Relaxed point defects in Ti2W2C3 (C2/m)

Each is one defect in a periodic cell, named by the atoms that it adds and removes. Nearby atoms may have rearranged, and its site needn't be the most stable one. Unless it was free, the lattice is the bulk crystal's, which may come from another functional.

One interstitial He atom (C9HeTi6W6), relaxed in r2SCAN with the lattice free:
22
Lattice="-1.0545 3.0628 5.1973 5.0744 -4.5936 -0.0343 5.0722 4.5911 -0.0326" pbc="T T T"
C 5.094 -1.558 -0.018
C 5.091 1.49 -0.016
C 5.091 4.554 -0.014
Ti 3.705 -0.027 0.646
Ti 8.729 1.492 0.591
Ti 3.691 3.02 0.644
C 7.372 -0.015 1.235
C 2.272 1.498 1.283
C 7.384 3.001 1.267
W 6.089 -1.483 1.818
W 1.013 -0.115 1.857
W 6.024 1.485 1.857
He 0.107 1.466 2.81
W 3.09 1.499 3.305
W 8.154 3.026 3.298
W 3.072 4.552 3.331
C 6.841 1.494 3.891
C 1.767 3.019 3.912
C 6.84 4.563 3.879
Ti 5.448 -0.032 4.526
Ti 5.442 3.025 4.497
Ti 5.437 6.086 4.609
